Relaxed structures: Fm-3m Cs2PtCl6(110) on Fd-3m Ge(110)

1 cell of Cs2PtCl6(110) on 3 of Ge(110), with [1-10] along [1-1-2]; the film is strained by −3.5% and −3.5% in the plane and +3.1% along its normal. The learned potential PET-MAD placed the film on the substrate, for up to three pairs of terminations. DFT then relaxed up to 6 Å on each side of the interface, with the rest of the substrate held and the rest of the film rigid, and the same atoms of each slab alone.

The interface (36 Cl, 12 Cs, 66 Ge, 6 H and 6 Pt atoms), relaxed in r2SCAN+rVV10:
126
Lattice="4.0008 5.658 0 -8.0016 5.658 0 0 0 60.48" pbc="T T F"
H 0.011 1.942 7.626
H -6 5.136 7.622
H -1.999 5.136 7.622
H 2.002 5.136 7.622
H -3.99 7.6 7.626
H 0.011 7.6 7.626
Ge -3.997 2.852 8.868
Ge 0.004 2.852 8.868
Ge -1.997 4.229 8.868
Ge 2.004 4.229 8.868
Ge -3.997 8.509 8.868
Ge -1.997 9.887 8.868
Ge 0.004 1.418 10.839
Ge -5.998 5.659 10.839
Ge -1.997 5.659 10.839
Ge 2.004 5.659 10.839
Ge -3.997 7.076 10.839
Ge 0.004 7.076 10.839
Ge -3.999 2.829 12.842
Ge 0.002 2.829 12.842
Ge -5.999 4.246 12.841
Ge -1.998 4.246 12.841
Ge 2.003 4.246 12.841
Ge -3.999 8.487 12.842
Ge 0 1.415 14.842
Ge -6.001 5.658 14.842
Ge -2 5.658 14.842
Ge 2 5.658 14.842
Ge -4.001 7.072 14.842
Ge 0 7.072 14.842
Ge -4.001 2.829 16.843
Ge 0 2.829 16.843
Ge -6.001 4.244 16.843
Ge -2 4.244 16.843
Ge 2 4.244 16.843
Ge -4.001 8.487 16.843
Ge 0 1.415 18.843
Ge -6.001 5.658 18.843
Ge -2 5.658 18.843
Ge 2 5.658 18.843
Ge -4.001 7.072 18.843
Ge 0 7.072 18.843
Ge -4.001 2.829 20.843
Ge 0 2.829 20.843
Ge -6.001 4.244 20.843
Ge -2 4.244 20.843
Ge 2 4.244 20.843
Ge -4.001 8.487 20.843
Ge 0 1.415 22.844
Ge -6.001 5.658 22.844
Ge -2 5.658 22.844
Ge 2 5.658 22.844
Ge -4.001 7.072 22.844
Ge 0 7.072 22.844
Ge 1.998 4.209 24.781
Ge -0.026 2.829 24.852
Ge -6.015 4.261 24.866
Ge -2.022 4.262 24.872
Ge -3.999 8.463 24.865
Ge -0.022 8.486 24.857
Ge 2.007 5.641 26.714
Ge -0.021 6.991 26.839
Ge -0.048 1.418 26.86
Ge -2.062 5.58 26.949
Ge -6.001 5.734 26.879
Ge -3.954 7.14 26.935
Ge -3.896 3.103 28.519
Ge -2.157 9.586 28.531
Ge 2.041 4.123 28.59
Ge -0.168 3.053 28.699
Ge -4.087 8.223 29.221
Ge -2.069 4.568 29.298
Cl 1.762 5.645 30.197
Cl 0.561 2.178 30.77
Cl -6.726 5.187 32.395
Pt -0.53 1 32.494
Cl -2.397 2.403 32.458
Cs -0.583 5.26 32.918
Cs -4.646 8.001 32.966
Cl 2.522 5.409 34.172
Cl 0.513 2.558 34.586
Cl -3.547 5.293 34.761
Cl -1.648 8.007 34.761
Cs -2.475 2.355 36.349
Cs -6.697 5.328 36.357
Cl -0.686 5.312 36.43
Pt -2.597 6.654 36.427
Cl -4.505 8.001 36.44
Cl -3.547 5.318 38.077
Cl -1.662 7.984 38.076
Cl 0.342 2.323 38.439
Cl 2.453 5.316 38.441
Pt -0.603 0.99 40.109
Cl -2.509 2.335 40.11
Cl -6.702 5.3 40.109
Cs -0.635 5.253 40.109
Cs -4.576 8.044 40.112
Cl 0.338 2.326 41.778
Cl 2.454 5.318 41.779
Cl -3.548 5.316 42.143
Cl -1.659 7.981 42.142
Cs -2.576 2.386 43.814
Cs -6.636 5.253 43.812
Cl -0.7 5.3 43.811
Pt -2.603 6.648 43.811
Cl -4.51 7.993 43.813
Cl -3.547 5.318 45.481
Cl -1.662 7.984 45.48
Cl 0.342 2.323 45.844
Cl 2.453 5.316 45.846
Pt -0.602 0.991 47.513
Cl -2.51 2.34 47.519
Cl -6.697 5.299 47.515
Cs -0.655 5.271 47.51
Cs -4.551 8.028 47.51
Cl 0.341 2.329 49.185
Cl 2.455 5.314 49.187
Cl -3.552 5.303 49.556
Cl -1.651 7.988 49.558
Cs -2.6 2.405 51.215
Cs -6.601 5.233 51.202
Cl -0.694 5.296 51.222
Pt -2.603 6.647 51.233
Cl -4.513 8 51.221
Cl -3.548 5.313 52.889
Cl -1.666 7.981 52.891

The strained slab of Fm-3m Cs2PtCl6(110) alone (36 Cl, 12 Cs and 6 Pt atoms), relaxed in r2SCAN+rVV10:
54
Lattice="4.0008 5.658 0 -8.0016 5.658 0 0 0 35.84" pbc="T T F"
Cl 0.151 2.143 7.017
Cl 2.269 5.137 7.018
Pt -0.789 0.811 8.668
Cl -2.698 2.161 8.687
Cl -6.882 5.119 8.685
Cs -0.784 5.052 8.689
Cs -4.793 7.886 8.683
Cl 0.165 2.158 10.343
Cl 2.26 5.121 10.344
Cl -3.734 5.133 10.702
Cl -1.843 7.808 10.701
Cs -2.734 2.189 12.368
Cs -6.845 5.094 12.366
Cl -0.882 5.123 12.367
Pt -2.789 6.471 12.368
Cl -4.696 7.819 12.364
Cl -3.732 5.139 14.036
Cl -1.847 7.805 14.035
Cl 0.157 2.144 14.399
Cl 2.268 5.137 14.4
Pt -0.788 0.811 16.068
Cl -2.694 2.156 16.07
Cl -6.887 5.121 16.068
Cs -0.82 5.074 16.069
Cs -4.761 7.864 16.071
Cl 0.153 2.147 17.737
Cl 2.269 5.139 17.738
Cl -3.733 5.137 18.103
Cl -1.843 7.802 18.101
Cs -2.761 2.207 19.773
Cs -6.821 5.074 19.771
Cl -0.885 5.121 19.77
Pt -2.788 6.469 19.77
Cl -4.695 7.814 19.772
Cl -3.732 5.139 21.441
Cl -1.847 7.805 21.44
Cl 0.157 2.144 21.803
Cl 2.268 5.137 21.805
Pt -0.787 0.812 23.472
Cl -2.695 2.16 23.479
Cl -6.882 5.12 23.474
Cs -0.839 5.092 23.469
Cs -4.736 7.849 23.469
Cl 0.157 2.15 25.145
Cl 2.27 5.135 25.146
Cl -3.737 5.124 25.515
Cl -1.836 7.809 25.518
Cs -2.785 2.226 27.174
Cs -6.786 5.054 27.161
Cl -0.878 5.117 27.182
Pt -2.788 6.468 27.192
Cl -4.698 7.821 27.18
Cl -3.732 5.134 28.849
Cl -1.851 7.802 28.85
